Relaxed structures: P41212 SiO2(101) on P3121 Se(10-10)

1 cell of SiO2(101) on 2 of Se(10-10), with [010] along [0001]; the film is strained by +2.0% and +1.6% in the plane and +0.2% along its normal. The learned potential PET-MAD placed the film on the substrate, for up to three pairs of terminations. DFT then relaxed up to 6 Å on each side of the interface, with the rest of the substrate held and the rest of the film rigid, and the same atoms of each slab alone.

The strained slab of P41212 SiO2(101) alone (40 O and 20 Si atoms), relaxed in r2SCAN+rVV10:
60
Lattice="0 5.0312 0 -8.6239 0 0 0 0 33.6" pbc="T T F"
O -1.912 0.985 6.879
Si -2.825 0.586 8.036
O -4.516 0.786 7.966
O -2.819 4.038 8.557
O -6.41 2.47 8.675
Si -7.526 3.549 8.78
O -6.993 5.017 8.767
Si -5.696 1.015 8.966
O -0.357 3.174 9.109
O -2.473 1.494 9.421
Si -2.011 3.019 9.452
O -5.298 0.972 10.526
O -2.106 3.505 10.988
Si -5.715 0.784 12.077
O -7.303 1.09 12.13
Si -1.696 3.798 12.493
O -5.425 4.285 12.515
O -1.165 0.288 12.616
O -0.505 2.805 12.95
Si -8.601 1.284 13.073
O -4.886 1.771 13.053
O -2.999 3.595 13.427
Si -4.589 3.298 13.483
O -8.154 0.987 14.593
O -5.099 3.501 14.997
Si -0.048 0.782 16.106
O -1.636 1.088 16.156
Si -4.654 3.798 16.518
O -8.383 4.285 16.54
O -4.123 0.288 16.641
O -3.463 2.805 16.975
Si -2.935 1.284 17.098
O -7.844 1.771 17.078
Si -7.547 3.298 17.508
O -5.957 3.595 17.452
O -2.489 0.987 18.618
O -8.057 3.501 19.022
Si -3.006 0.782 20.131
O -4.594 1.088 20.181
Si -7.612 3.798 20.543
O -2.717 4.285 20.565
O -7.081 0.288 20.666
O -6.422 2.805 20.999
Si -5.893 1.284 21.122
O -2.179 1.771 21.103
Si -1.88 3.3 21.523
O -0.288 3.6 21.495
O -5.48 0.991 22.638
O -2.325 3.494 23.07
Si -5.621 0.575 24.183
O -5.197 4.082 24.342
O -7.289 0.699 24.494
Si -1.903 3.601 24.61
Si -0.121 1.127 24.763
O -0.559 2.631 24.831
O -1.277 0.08 24.866
O -4.851 1.599 25.102
O -3.044 3.32 25.646
Si -4.731 3.154 25.662
O -5.49 3.502 26.949
